Relaxed surfaces of Rb2Mo3O10 (Pnma)

Miller indices refer to the conventional cell with roughly a = 13.2 Å, b = 7.6 Å, c = 9.3 Å. A slab's termination, or an adsorbate's site, needn't be the most stable one. Unless it was free, the lattice is the bulk crystal's, which may come from another functional.

A (101) slab (24 Mo, 80 O and 16 Rb atoms), relaxed in r2SCAN+rVV10+U:
120
Lattice="7.5631 0 0 0 16.0837 0 0 0 30.2963" pbc="T T F"
Rb 5.672 14.558 8.017
O 5.672 1.57 8.121
O 4.08 9.377 8.312
O 7.264 9.377 8.312
O 5.672 4.264 8.631
O 0.124 12.047 8.723
O 3.658 12.047 8.723
Rb 1.891 4.52 8.796
Rb 5.672 7.143 9.167
Mo 5.672 2.718 9.387
O 0.28 15.852 9.419
O 3.502 15.852 9.419
O 1.891 7.406 9.519
Mo 3.808 10.536 9.526
Mo 7.537 10.536 9.526
O 1.891 10.29 9.861
O 3.888 2.584 10.083
O 7.457 2.584 10.083
O 5.672 10.689 10.071
Rb 1.891 13.536 10.405
O 5.672 13.587 10.52
O 3.818 5.337 10.722
O 7.527 5.337 10.722
Mo 0.039 0.549 10.92
Mo 3.742 0.549 10.92
O 5.672 0.868 10.874
Mo 1.891 8.286 10.992
O 0.089 8.977 11.131
O 3.693 8.977 11.131
O 1.891 1.042 11.214
O 5.672 3.562 11.568
O 3.89 11.631 11.558
O 7.455 11.631 11.558
Mo 5.672 12.328 11.677
Mo 3.815 4.029 11.845
Mo 7.53 4.029 11.845
O 1.891 3.735 11.87
O 0.039 15.341 12.054
O 3.742 15.341 12.054
O 1.891 7.11 12.234
O 1.891 10.025 12.576
O 0.105 2.033 12.693
O 3.677 2.033 12.693
Rb 5.672 7.055 12.762
O 5.672 10.23 12.859
Mo 0.04 10.097 13.119
Mo 3.741 10.097 13.119
O 5.672 13.093 13.218
Mo 1.891 1.884 13.388
O 4.055 4.781 13.369
O 7.29 4.781 13.369
O 0.063 8.611 13.987
O 3.718 8.611 13.987
Rb 5.672 16.023 14.009
O 1.891 0.346 14.125
Rb 1.891 13.657 14.228
O 0.281 11.274 14.349
O 3.5 11.274 14.349
O 1.891 3.04 14.658
Rb 1.891 6.151 14.831
Rb 5.672 3.603 15.465
O 5.672 6.714 15.638
O 4.063 14.564 15.947
O 7.282 14.564 15.947
Rb 5.672 12.181 16.068
O 5.672 9.408 16.171
O 3.845 1.143 16.309
O 7.5 1.143 16.309
Rb 1.891 9.814 16.287
O 0.273 4.973 16.927
O 3.508 4.973 16.927
Mo 5.672 7.871 16.908
O 1.891 12.745 17.079
Mo 3.822 15.741 17.178
Mo 7.523 15.741 17.178
O 1.891 15.607 17.437
Rb 1.891 2.699 17.534
O 3.886 7.722 17.603
O 7.458 7.722 17.603
O 5.672 15.813 17.72
O 5.672 2.644 18.062
O 3.821 10.497 18.242
O 7.524 10.497 18.242
O 5.672 6.019 18.426
Mo 0.034 5.725 18.451
Mo 3.748 5.725 18.451
Mo 1.891 13.509 18.619
O 1.891 6.192 18.728
O 0.108 14.207 18.738
O 3.673 14.207 18.738
O 5.672 8.712 19.082
O 3.87 0.778 19.165
O 7.474 0.778 19.165
Mo 5.672 1.469 19.304
O 1.891 8.886 19.423
Mo 3.821 9.205 19.376
Mo 7.524 9.205 19.376
O 0.036 4.417 19.575
O 3.745 4.417 19.575
O 1.891 12.251 19.777
Rb 5.672 12.302 19.892
O 0.106 7.17 20.213
O 3.675 7.17 20.213
O 1.891 15.149 20.225
O 5.672 15.548 20.435
O 5.672 2.348 20.777
Mo 0.026 15.302 20.77
Mo 3.755 15.302 20.77
Mo 1.891 7.036 20.91
O 4.061 9.986 20.877
O 7.283 9.986 20.877
Rb 1.891 2.611 21.129
Rb 5.672 5.234 21.5
O 3.905 13.791 21.573
O 7.44 13.791 21.573
O 1.891 5.49 21.666
O 0.299 0.377 21.985
O 3.483 0.377 21.985
O 1.891 8.185 22.175
Rb 1.891 11.28 22.279

A (011) slab (36 Mo, 120 O and 24 Rb atoms), relaxed in r2SCAN+rVV10+U:
180
Lattice="11.8454 0 0 0 13.2503 0 0 0 32.3549" pbc="T T F"
O 7.003 0.75 7.176
O 1.08 5.875 7.176
O 3.887 6.679 7.177
O 9.81 13.197 7.177
O 4.912 2.624 7.513
O 10.835 4.002 7.513
O 10.251 6.898 7.56
O 4.329 12.978 7.56
Mo 5.395 1.08 8.04
Mo 11.318 5.546 8.04
Mo 8.519 0.14 8.285
Mo 2.596 6.485 8.285
O 7.655 7.227 8.605
O 1.732 12.649 8.605
Rb 11.786 1.529 8.793
Rb 5.864 5.096 8.793
O 2.246 8.041 8.971
O 8.168 11.835 8.971
O 9.676 9.025 9.103
O 3.753 10.851 9.103
Mo 9.189 7.402 9.335
Mo 3.267 12.474 9.335
Rb 6.299 9.847 9.439
Rb 0.376 10.028 9.439
O 9.238 1.135 9.536
O 3.315 5.49 9.536
O 6.59 1.013 9.555
O 0.668 5.612 9.555
O 4.137 0.992 9.66
O 10.06 5.633 9.66
O 5.547 2.967 11.045
O 11.47 3.659 11.045
O 5.968 7.416 11.057
O 8.634 7.494 11.137
O 11.29 7.486 11.09
O 2.712 12.381 11.137
O 5.367 12.389 11.09
O 0.046 12.46 11.057
Mo 5.703 1.26 11.273
Rb 8.679 3.222 11.283
Rb 2.756 3.404 11.283
Mo 11.626 5.365 11.273
Rb 3.014 7.682 11.701
Rb 8.937 12.193 11.701
O 7.104 1.068 12.243
O 1.182 5.557 12.243
Mo 7.066 7.733 12.342
O 10.163 9.742 12.339
O 4.24 10.133 12.339
Mo 1.143 12.142 12.342
O 7.174 9.446 12.387
O 1.252 10.43 12.387
O 4.285 0.98 12.557
O 10.208 5.645 12.557
Mo 10.408 8.072 12.622
Mo 4.485 11.804 12.622
O 1.373 1.044 12.753
O 10.372 1.298 12.786
O 4.449 5.327 12.786
O 7.295 5.581 12.753
O 8.823 7.547 13.643
O 2.9 12.328 13.643
Mo 11.707 1.521 13.837
Mo 5.784 5.104 13.837
O 11.617 7.931 13.837
O 5.694 11.944 13.837
O 5.915 7.503 13.9
O 11.838 12.373 13.9
O 0.045 3.204 14.04
O 5.967 3.421 14.04
Mo 3.166 1.215 14.133
O 3.031 2.926 14.088
O 8.954 3.699 14.088
Mo 9.089 5.41 14.133
O 3.153 7.498 14.538
O 9.076 12.377 14.538
Rb 7.226 1.236 15.136
Rb 1.303 5.389 15.136
O 1.601 0.942 15.238
O 7.524 5.683 15.238
Rb 1.588 9.837 15.188
Rb 7.51 10.039 15.188
Mo 4.639 7.793 15.348
Mo 10.562 12.082 15.348
O 4.302 0.927 15.387
O 10.225 5.699 15.387
O 4.724 9.508 15.415
O 10.647 10.367 15.415
O 10.982 0.988 15.549
O 5.059 5.638 15.549
O 6.332 7.613 16.805
O 0.409 12.263 16.805
O 0.745 2.883 16.94
O 6.668 3.742 16.94
Mo 0.83 1.168 17.006
Mo 6.752 5.457 17.006
O 1.167 7.552 16.968
O 7.09 12.324 16.968
O 3.868 7.567 17.117
O 9.791 12.308 17.117
Rb 3.881 3.212 17.167
Rb 9.804 3.414 17.167
Rb 10.089 7.861 17.219
Rb 4.166 12.014 17.219
O 2.316 0.873 17.817
O 8.238 5.752 17.817
Mo 2.303 7.841 18.222
Mo 8.226 12.035 18.222
O 2.438 9.552 18.267
O 5.424 9.829 18.315
O 11.347 10.047 18.315
O 8.361 10.324 18.267
O 11.399 0.878 18.455
O 5.697 1.306 18.518
O 11.62 5.319 18.518
O 5.476 5.748 18.455
Mo 5.608 8.147 18.518
Mo 11.53 11.729 18.518
O 8.491 0.922 18.712
O 2.568 5.703 18.712
O 4.096 7.669 19.601
O 6.943 7.923 19.569
O 1.02 11.952 19.569
O 10.019 12.206 19.601
Mo 6.906 1.446 19.733
Mo 0.984 5.179 19.733
O 1.183 7.605 19.798
O 7.106 12.27 19.798
Mo 10.248 1.108 20.013
O 10.14 2.821 19.967
O 7.152 3.117 20.015
O 1.229 3.508 20.015
O 4.217 3.805 19.967
Mo 4.326 5.517 20.013
O 10.21 7.693 20.112
O 4.287 12.182 20.112
Rb 2.455 1.057 20.654
Rb 8.377 5.568 20.654
Mo 11.611 7.886 21.082
Rb 8.635 9.847 21.071
Rb 2.713 10.029 21.071
Mo 5.689 11.99 21.082
O 8.68 0.869 21.218
O 2.757 5.756 21.218
O 11.346 0.791 21.298
O 6.025 0.861 21.265
O 0.102 5.764 21.265
O 5.423 5.834 21.298
O 11.767 9.592 21.31
O 5.845 10.284 21.31
O 1.332 7.617 22.694
O 7.255 12.258 22.694
O 10.724 7.639 22.8
O 8.077 7.76 22.819
O 2.154 12.115 22.819
O 4.801 12.237 22.8
Rb 11.016 3.222 22.916
Rb 5.093 3.403 22.916
Mo 8.125 0.776 23.02
Mo 2.202 5.849 23.02
O 7.639 2.4 23.252
O 1.716 4.226 23.252
O 3.223 1.416 23.384
O 9.146 5.21 23.384
Rb 5.528 8.154 23.562
Rb 11.451 11.721 23.562
O 9.66 0.602 23.749
O 3.737 6.024 23.749
Mo 8.795 6.765 24.07
Mo 2.873 13.11 24.07
Mo 0.074 7.705 24.315
Mo 5.997 12.171 24.315
O 7.063 0.272 24.795
O 1.14 6.353 24.795
O 0.557 9.249 24.842
O 6.48 10.627 24.842
O 1.582 0.054 25.177
O 7.504 6.571 25.177
O 10.312 7.376 25.179
O 4.389 12.5 25.179

A (210) slab (36 Mo, 120 O and 24 Rb atoms), relaxed in r2SCAN+rVV10+U:
180
Lattice="9.1167 0 0 0 20.1091 0 0 0 33.1153" pbc="T T F"
O 1.049 8.389 7.88
O 3.51 18.443 7.88
O 3.789 1.369 8.639
O 0.77 11.423 8.639
Mo 1.083 9.453 9.186
Mo 3.475 19.507 9.186
O 2.739 9.881 9.442
O 1.819 19.936 9.442
O 7.857 6.93 9.55
O 5.818 16.985 9.55
O 8.173 9.7 9.624
O 5.502 19.754 9.624
O 1.462 2.742 9.806
O 3.097 12.796 9.806
Mo 3.094 2.256 10.062
Rb 0.947 5.448 10.105
Mo 1.464 12.311 10.062
Rb 3.611 15.503 10.105
O 3.97 3.686 10.478
O 0.588 13.741 10.478
Mo 7.673 8.255 10.619
Mo 6.002 18.31 10.619
O 0.879 8.375 10.75
O 3.679 18.43 10.75
O 5.974 8.447 10.827
O 7.701 18.502 10.827
Rb 8.713 0.962 11.043
Rb 4.962 11.017 11.043
O 3.423 0.994 11.362
O 1.135 11.049 11.362
O 8 4.04 11.741
O 5.675 14.095 11.741
Rb 4.342 6.529 12.014
Rb 0.216 16.583 12.014
O 7.865 6.783 12.19
O 5.81 16.837 12.19
O 3.032 9.147 12.416
O 8.171 9.328 12.441
O 1.527 19.202 12.416
O 5.504 19.382 12.441
Mo 1.354 9.452 12.592
Mo 3.204 19.507 12.592
O 1.15 2.336 12.918
O 3.408 12.39 12.918
Rb 5.337 2.32 13.012
Rb 8.338 12.374 13.012
Mo 7.843 5.137 13.056
Mo 5.832 15.192 13.056
O 0.896 5.132 13.355
O 3.662 15.187 13.355
O 6.179 4.997 13.514
O 0.859 7.885 13.49
O 7.496 15.052 13.514
O 3.699 17.94 13.49
O 5.985 8.071 13.887
O 7.69 18.125 13.887
O 3.3 0.446 13.956
Mo 7.691 8.246 13.966
O 1.259 10.5 13.956
Mo 5.984 18.3 13.966
Mo 1.397 3.457 14.182
Mo 3.162 13.511 14.182
O 3.102 3.654 14.305
O 1.456 13.708 14.305
O 7.88 1.112 14.407
O 5.795 11.166 14.407
O 8.287 3.78 14.518
O 3.002 6.669 14.515
O 5.388 13.834 14.518
O 1.556 16.723 14.515
O 8.258 6.577 14.747
O 5.417 16.631 14.747
Mo 1.339 6.64 14.965
Mo 3.219 16.694 14.965
O 8.01 9.333 15.244
O 5.665 19.387 15.244
Rb 3.752 9.401 15.267
Rb 0.806 19.455 15.267
Mo 7.77 2.334 15.61
Mo 5.905 12.388 15.61
O 6.086 2.661 15.715
O 7.589 12.716 15.715
O 0.923 2.467 15.759
O 3.635 12.522 15.759
O 1.207 5.038 15.969
O 3.352 15.092 15.969
Rb 5.03 5.295 16.15
Rb 8.645 15.349 16.15
O 1.234 7.843 16.182
O 3.324 17.898 16.182
O 5.792 8.295 16.933
O 7.883 18.35 16.933
Rb 4.086 0.789 16.966
Rb 0.472 10.844 16.966
O 7.91 1.046 17.147
O 5.765 11.1 17.147
O 3.03 3.422 17.4
O 8.194 3.617 17.356
O 1.528 13.477 17.4
O 5.481 13.671 17.356
Mo 1.346 3.75 17.505
Mo 3.212 13.805 17.505
Rb 8.311 6.738 17.848
Rb 5.364 16.792 17.848
O 3.452 6.805 17.871
O 1.106 16.86 17.871
Mo 5.898 9.498 18.15
Mo 7.777 19.553 18.15
O 3.699 9.562 18.369
O 0.859 19.616 18.369
O 0.83 2.304 18.598
O 7.561 9.47 18.601
O 3.728 12.358 18.598
O 6.114 19.524 18.601
O 1.237 4.972 18.708
O 3.322 15.026 18.708
O 6.014 2.43 18.81
O 7.661 12.485 18.81
Mo 7.72 2.627 18.933
Mo 5.955 12.682 18.933
Mo 3.132 7.892 19.149
Mo 1.426 17.947 19.149
O 5.817 5.638 19.159
O 1.427 8.068 19.229
O 7.858 15.693 19.159
O 3.132 18.122 19.229
O 2.938 1.087 19.602
O 5.417 8.253 19.625
O 1.621 11.141 19.602
O 8.258 18.308 19.625
O 8.22 0.952 19.76
O 5.455 11.006 19.76
Mo 1.273 0.946 20.059
Rb 3.78 3.764 20.103
Mo 3.285 11.001 20.059
Rb 0.778 13.819 20.103
O 7.967 3.748 20.198
O 5.708 13.802 20.198
Mo 5.912 6.686 20.523
Mo 7.763 16.74 20.523
O 3.613 6.81 20.674
O 7.59 6.991 20.7
O 0.946 16.865 20.674
O 6.085 17.046 20.7
O 3.307 9.355 20.925
O 1.252 19.41 20.925
Rb 8.901 9.609 21.101
Rb 4.774 19.664 21.101
O 1.117 2.044 21.374
O 3.441 12.098 21.374
O 5.693 5.089 21.753
O 7.982 15.144 21.753
Rb 0.404 5.121 22.073
Rb 4.155 15.176 22.073
O 1.416 7.691 22.288
O 3.142 17.746 22.288
O 5.438 7.763 22.366
O 8.237 17.817 22.366
Mo 3.115 7.883 22.496
Mo 1.443 17.937 22.496
O 5.146 2.397 22.637
O 8.529 12.452 22.637
Rb 8.169 0.636 23.011
Rb 5.506 10.69 23.011
Mo 6.022 3.827 23.053
Mo 7.653 13.882 23.053
O 7.655 3.342 23.31
O 6.02 13.397 23.31
O 3.614 6.438 23.492
O 0.944 16.493 23.492
O 3.299 9.208 23.566
O 1.26 19.262 23.566
O 7.297 6.257 23.673
O 6.378 16.312 23.673
Mo 5.641 6.686 23.929
Mo 8.034 16.74 23.929
O 5.328 4.715 24.477
O 8.347 14.77 24.477
O 5.607 7.75 25.235
O 8.068 17.804 25.235

A (100) slab (12 Mo, 40 O and 8 Rb atoms), relaxed in r2SCAN+rVV10+U:
60
Lattice="7.5631 0 0 0 9.1167 0 0 0 29.3227" pbc="T T F"
O 5.672 3.318 8.141
Rb 1.891 3.545 8.107
O 0.256 5.728 8.45
O 3.526 5.728 8.45
Mo 5.672 3.153 9.838
O 5.672 1.468 10.141
Mo 3.804 5.91 10.125
Mo 7.541 5.91 10.125
O 5.672 5.408 10.233
O 3.876 3.646 10.349
O 7.469 3.646 10.349
Rb 1.891 0.259 10.399
O 4.041 7.588 10.371
O 7.303 7.588 10.371
O 1.891 5.8 10.558
O 5.672 3.411 12.25
O 0.272 1.574 12.274
O 3.51 1.574 12.274
O 1.891 3.727 12.314
O 0.086 5.488 12.31
O 3.695 5.488 12.31
Mo 0.024 3.256 12.543
Mo 3.757 3.256 12.543
Rb 5.672 8.706 12.471
O 1.891 7.702 12.653
Mo 1.891 5.989 12.811
O 0.023 3.393 14.253
O 3.759 3.393 14.253
O 1.891 5.661 14.487
Rb 1.891 0.896 14.608
Rb 5.672 5.454 14.715
O 5.672 1.102 14.836
O 3.805 7.951 15.069
O 7.54 7.951 15.069
Mo 5.672 1.431 16.512
O 5.672 3.144 16.67
Mo 3.806 7.815 16.78
Mo 7.539 7.815 16.78
Rb 1.891 4.148 16.851
O 3.868 0.93 17.012
O 7.477 0.93 17.012
O 4.053 6.132 17.048
O 7.291 6.132 17.048
O 5.672 8.285 17.008
O 1.891 7.97 17.073
O 5.672 1.241 18.765
Rb 5.672 4.818 18.923
O 0.26 3.03 18.951
O 3.522 3.03 18.951
O 0.094 8.205 18.974
O 3.687 8.205 18.974
O 1.891 0.849 19.09
Mo 0.022 1.351 19.197
Mo 3.76 1.351 19.197
O 1.891 6.026 19.182
Mo 1.891 7.711 19.485
O 4.038 1.169 20.872
O 7.307 1.169 20.872
O 1.891 7.877 21.182
Rb 5.672 8.103 21.216

A (011) slab (24 Mo, 80 O and 16 Rb atoms), relaxed in r2SCAN+rVV10+U:
120
Lattice="11.8454 0 0 0 13.2503 0 0 0 26.2154" pbc="T T F"
O 10.269 2.013 7.05
O 4.347 4.612 7.05
O 4.446 7.443 7.907
O 10.891 7.515 7.944
O 4.968 12.36 7.944
O 10.368 12.432 7.907
Rb 7.746 3.232 8.234
Rb 1.824 3.394 8.234
O 1.877 7.581 8.237
O 7.8 12.295 8.237
Mo 10.579 0.928 8.343
Mo 4.657 5.698 8.343
Rb 7.939 7.803 8.572
Rb 2.016 12.072 8.572
O 0.356 1.186 8.906
O 6.279 5.439 8.906
Mo 0.276 7.772 9.096
Mo 6.199 12.103 9.096
O 0.291 9.468 9.405
O 6.214 10.408 9.405
O 3.294 9.829 9.472
O 9.217 10.047 9.472
O 9.27 1.118 9.597
O 3.505 1.252 9.612
O 9.427 5.374 9.612
O 3.347 5.508 9.597
Mo 3.388 8.139 9.574
Mo 9.311 11.737 9.574
O 6.363 0.927 9.716
O 0.44 5.698 9.716
O 4.8 7.757 10.504
O 10.723 12.119 10.504
Mo 4.803 1.441 10.719
Mo 10.726 5.184 10.719
O 5.057 3.128 10.813
O 10.98 3.497 10.813
O 10.871 7.534 10.845
O 2.052 7.589 10.771
O 4.949 12.341 10.845
O 7.974 12.287 10.771
O 7.973 2.886 11.095
O 2.05 3.739 11.095
Mo 8.039 1.172 11.257
Mo 2.116 5.453 11.257
O 8.12 7.546 11.38
O 2.198 12.33 11.38
Rb 0.335 1.243 11.932
Rb 6.258 5.382 11.932
Rb 6.509 9.819 12.05
Rb 0.587 10.057 12.05
Mo 9.621 7.846 12.179
Mo 3.698 12.029 12.179
O 6.506 0.932 12.255
O 0.584 5.693 12.255
O 9.254 0.918 12.442
O 4.027 0.989 12.428
O 9.95 5.636 12.428
O 3.331 5.707 12.442
O 9.638 9.553 12.388
O 3.715 10.323 12.388
O 5.489 2.928 13.828
O 11.411 3.697 13.828
O 5.873 7.544 13.774
O 11.099 7.614 13.788
O 5.177 12.262 13.788
O 11.796 12.332 13.774
Mo 5.506 1.221 14.036
Mo 11.429 5.404 14.036
O 8.62 7.557 13.961
O 2.698 12.319 13.961
Rb 8.617 3.194 14.166
Rb 2.695 3.432 14.166
Rb 2.946 7.868 14.283
Rb 8.869 12.007 14.283
O 7.007 0.921 14.836
O 1.084 5.704 14.836
Mo 7.088 7.797 14.959
Mo 1.165 12.078 14.959
O 7.154 9.511 15.121
O 1.231 10.364 15.121
O 4.255 0.909 15.371
O 1.23 0.964 15.444
O 7.152 5.662 15.444
O 10.178 5.716 15.371
O 10.069 9.754 15.402
O 4.147 10.122 15.402
Mo 10.323 8.067 15.496
Mo 4.401 11.809 15.496
O 10.326 1.132 15.712
O 4.404 5.494 15.712
O 8.764 7.552 16.499
O 2.841 12.324 16.499
Mo 11.739 1.513 16.641
Mo 5.816 5.112 16.641
O 5.857 7.743 16.618
O 11.622 7.877 16.603
O 5.699 11.999 16.603
O 11.779 12.133 16.618
O 11.833 3.203 16.743
O 5.91 3.422 16.743
O 2.99 2.842 16.811
O 8.913 3.783 16.811
Mo 3.005 1.147 17.12
Mo 8.928 5.478 17.12
O 2.925 7.811 17.31
O 8.848 12.064 17.31
Rb 7.188 1.178 17.643
Rb 1.265 5.447 17.643
Mo 4.548 7.553 17.872
Mo 10.47 12.323 17.872
O 1.405 0.956 17.978
O 7.327 5.67 17.978
Rb 7.381 9.857 17.982
Rb 1.458 10.019 17.982
O 10.681 0.818 18.309
O 4.236 0.89 18.271
O 10.159 5.735 18.271
O 4.758 5.807 18.309
O 4.857 8.638 19.165
O 10.78 11.237 19.165

A (010) slab (24 Mo, 80 O and 16 Rb atoms), relaxed in r2SCAN+rVV10+U:
120
Lattice="9.1167 0 0 0 13.2503 0 0 0 31.5866" pbc="T T F"
O 8.662 0.643 7.307
O 7.825 10.91 7.298
O 2.7 1.092 7.442
O 0.791 2.898 8.103
Mo 1.181 1.238 8.176
Mo 7.945 12.363 8.167
O 1.039 12.261 8.361
O 6.317 12.855 8.44
O 3.454 3.858 9.639
Rb 5.153 10.206 9.796
Rb 4.701 1.296 10.024
O 8.316 12.027 10.002
O 1.264 0.973 10.055
O 1.386 5.557 10.096
O 1.317 10.022 10.061
Mo 1.485 11.722 10.082
O 3.178 12.05 10.136
Rb 8.312 3.534 10.247
O 5.247 5.729 10.2
Mo 3.086 5.376 10.345
O 3.334 7.434 10.291
Rb 8.765 7.873 10.454
O 6.164 12.295 11.587
O 7.566 5.719 11.715
O 0.891 12.276 11.826
O 5.722 3.71 11.937
Mo 5.865 5.435 11.857
Mo 7.817 11.996 11.949
O 8.23 0.963 12.011
O 1.277 2.921 11.984
O 7.957 10.287 12
Mo 1.347 1.202 12.052
O 3.428 5.417 12.112
Mo 3.254 7.967 12.051
O 3.418 9.676 12.052
O 5.368 7.549 12.17
O 3.022 0.879 12.26
O 1.589 7.674 12.436
O 0.843 0.975 13.844
O 6.023 1.219 13.829
Mo 7.723 1.459 13.81
O 7.981 3.145 13.808
O 7.912 12.347 13.825
Rb 3.784 3.162 13.941
Rb 0.445 5.456 13.912
O 5.735 5.68 13.932
O 7.655 7.834 13.866
O 5.699 9.755 13.937
Rb 4.171 12.079 13.858
O 3.719 7.617 13.969
Mo 5.957 8.07 13.959
Rb 0.887 9.904 13.99
O 2.981 0.919 15.488
O 8.226 0.964 15.617
O 1.529 7.535 15.58
O 1.189 2.936 15.678
O 5.495 7.596 15.747
O 7.91 10.362 15.741
Mo 1.318 1.226 15.808
Mo 5.876 5.4 15.779
Mo 3.212 7.802 15.78
O 3.352 9.513 15.845
Mo 7.77 12.074 15.806
O 0.937 12.279 15.839
O 5.747 3.689 15.909
O 3.667 5.661 15.97
O 6.087 12.341 16.007
O 7.54 5.706 16.098
Rb 8.342 3.464 17.645
Rb 5.445 9.971 17.596
O 1.141 10.12 17.65
Mo 1.399 11.806 17.628
O 8.278 12.259 17.618
O 1.177 0.945 17.654
Rb 5.004 1.169 17.674
O 5.401 5.65 17.742
Rb 8.729 7.797 17.729
O 3.097 12.042 17.72
O 3.423 3.481 17.779
Mo 3.164 5.166 17.777
O 1.465 5.406 17.757
O 3.354 7.528 17.762
O 6.148 12.201 19.151
O 7.581 5.746 19.327
O 0.81 12.326 19.417
O 7.986 1.208 19.475
Mo 5.905 5.424 19.534
O 7.976 10.199 19.534
Mo 7.812 11.909 19.536
O 1.164 2.915 19.65
O 5.835 3.704 19.602
O 3.672 5.662 19.576
Mo 3.259 7.88 19.638
O 3.398 9.589 19.586
Mo 1.306 1.191 19.729
O 5.449 7.599 19.76
O 3.007 0.906 19.871
O 1.606 7.58 20
Rb 4.206 12.003 21.132
Mo 7.645 1.249 21.242
Rb 3.754 3.091 21.339
O 7.892 12.441 21.296
O 0.689 0.896 21.387
O 5.944 1.068 21.491
O 5.822 5.653 21.531
O 7.736 7.826 21.451
Mo 6.044 8.153 21.505
O 5.876 9.853 21.525
Rb 0.142 5.329 21.563
O 3.758 7.848 21.584
Rb 0.594 9.669 21.79
O 8.012 2.767 21.948
O 1.759 7.021 23.147
O 5.597 7.615 23.226
Mo 5.74 5.387 23.411
Mo 3.387 7.513 23.42
O 5.35 3.727 23.484
O 7.258 5.533 24.145
O 4.103 5.982 24.28
O 3.267 8.965 24.288

A (311) slab (36 Mo, 120 O and 24 Rb atoms), relaxed in r2SCAN+rVV10+U with the first 78 atoms held:
180
Lattice="11.8454 0 0 2.6414 21.9206 0 0 0 28.4411" pbc="T T F"
Mo 4.554 8.313 12.006
O 9.531 12.336 12.013
O 5.598 19.667 11.992
O 10.84 4.896 12.134
O 2.7 19.55 12.146
Mo 5.648 1.12 12.156
O 12.858 11.617 12.17
O 1.973 4.985 12.382
O 11.764 19.135 12.448
O 7.098 0.256 12.474
O 5.044 14.406 12.54
O 6.004 7.774 12.752
O 8.022 14.495 12.788
Mo 13.214 18.271 12.766
O 6.958 21.762 12.777
O 9.331 7.056 12.909
Mo 2.462 11.078 12.917
O 4.06 21.645 12.931
O 2.099 14.677 13.029
O 12.17 7.191 13.142
O 3.223 7.371 13.071
O 13.066 21.832 13.124
O 10.966 14.893 13.181
Mo 10.639 6.048 13.376
O 5.545 2.242 13.454
O 4.146 9.755 13.636
O 10.801 9.642 13.669
Rb 8.676 2.269 13.83
Mo 2.099 5.955 13.795
O 1.654 9.54 13.776
O 3.052 17.222 13.847
O 9.707 17.16 13.947
Mo 5.834 20.683 13.945
Rb 2.753 2.373 13.967
Rb 6.794 16.683 13.987
O 12.406 17.029 14.016
Mo 14.375 21.111 13.969
O 11.468 2.728 14.095
Rb 7.888 9.476 14.117
Rb 6.145 5.279 14.324
O 2.565 12.026 14.346
O 4.268 19.646 14.425
Rb 11.28 12.381 14.474
Mo 2.3 15.564 14.472
Mo 10.84 15.992 14.496
O 6.967 19.515 14.494
Rb 9.881 19.991 14.454
Mo 11.934 8.799 14.646
Rb 5.357 12.485 14.611
O 13.623 19.453 14.594
O 12.379 5.214 14.665
O 9.887 5 14.805
O 3.232 5.112 14.772
O 8.488 12.513 14.987
Mo 3.394 8.707 15.065
O 1.863 7.563 15.299
O 3.608 14.842 15.317
O 5.708 21.782 15.26
O 0.088 0.077 15.412
O 10.81 7.383 15.37
Mo 11.571 3.676 15.524
O 4.702 7.699 15.532
O 12.615 15.03 15.51
O 6.011 0.259 15.653
O 8.029 6.98 15.689
O 9.716 14.913 15.664
Mo 3.461 18.404 15.675
O 8.989 0.348 15.901
O 6.935 14.498 15.967
O 4.91 17.54 15.993
O 12.06 9.769 16.059
O 1.175 3.137 16.271
O 3.193 9.858 16.307
Mo 8.385 13.634 16.285
O 2.129 17.125 16.295
O 4.502 2.419 16.428
Mo 9.479 6.441 16.435
O 11.076 17.008 16.449
O 7.828 14.035 7.409
O 6.331 21.766 7.602
O 3.66 9.491 8.627
O 4.666 2.332 8.679
O 6.906 9.769 8.698
O 7.77 16.396 8.786
O 2.037 1.604 8.86
Mo 3.532 0.786 8.982
Mo 7.717 14.698 8.958
O 8.209 4.483 9.351
O 2.258 11.664 9.516
O 2.996 4.473 9.634
O 6.93 19.229 9.551
O 5.106 11.856 9.701
O 7.882 12.222 9.691
O 3.73 19.376 9.72
Mo 3.592 10.634 9.874
Mo 4.365 3.539 10.068
Rb 1.747 6.892 10.146
Mo 6.906 10.717 10.105
O 6.286 14.367 10.128
O 9.103 14.427 10.198
Rb 7.365 7.023 10.287
O 3.606 14.293 10.253
O 5.375 21.5 10.339
O 7.755 21.91 10.295
O 5.662 4.647 10.449
O 2.637 21.767 10.413
Rb 11.684 21.505 10.618
Mo 7.857 3.518 10.734
O 4.362 7.258 10.668
Rb 12.647 14.019 10.675
O 6.411 2.216 10.79
O 9.181 2.386 10.931
Rb 10.762 10.123 10.922
Rb 4.417 16.98 10.896
Mo 7.088 20.207 10.922
Mo 3.792 20.599 10.903
Rb 12.137 2.634 11.023
O 5.307 9.786 11.038
Rb 9.712 17.165 11.048
Mo 4.818 13.452 11.121
O 7.985 9.84 11.168
O 3.832 2.366 11.335
O 2.822 9.615 11.319
O 13.355 17.189 11.431
Mo 8.184 13.277 11.58
O 8.445 19.541 11.787
O 3.781 12.032 11.904
O 6.634 12.3 11.881
O 7.848 4.494 12.172
O 6.185 10.26 16.269
O 10.252 2.722 16.537
O 7.399 2.454 16.56
O 8.229 17.134 16.655
Mo 5.849 1.477 16.861
O 3.319 19.485 17.01
O 11.211 5.139 17.122
O 10.201 12.389 17.106
Mo 9.215 1.303 17.32
O 6.048 4.915 17.273
O 8.726 4.968 17.403
Rb 1.896 12.12 17.418
Rb 6.962 19.509 17.393
Rb 3.271 4.631 17.519
O 4.852 12.368 17.51
Mo 12.882 16.075 17.538
Mo 9.586 16.467 17.519
Rb 12.257 19.694 17.545
Mo 6.176 11.236 17.707
O 7.622 12.538 17.651
Rb 1.386 0.735 17.766
O 9.671 7.497 17.773
Rb 4.991 15.17 17.824
O 8.371 10.107 17.992
O 2.192 14.907 18.028
O 8.919 14.765 18.146
O 11.3 15.175 18.102
O 4.93 0.327 18.243
O 10.427 0.461 18.188
Rb 6.668 7.731 18.154
O 7.747 0.387 18.314
Mo 7.127 4.037 18.336
Rb 12.286 7.863 18.295
Mo 9.668 11.215 18.373
Mo 10.441 4.12 18.567
O 6.151 2.532 18.75
O 8.927 2.898 18.74
O 12.944 17.298 18.721
O 11.037 10.282 18.807
O 11.775 3.09 18.925
O 9.744 17.446 18.89
O 5.824 10.271 19.091
Mo 6.316 0.056 19.483
Mo 10.501 13.968 19.459
O 11.996 13.15 19.581
O 7.127 4.985 19.743
O 8.905 20.279 19.655
O 10.373 5.263 19.814
O 9.367 12.422 19.762
O 10.344 14.909 20.839
O 6.205 0.72 21.032
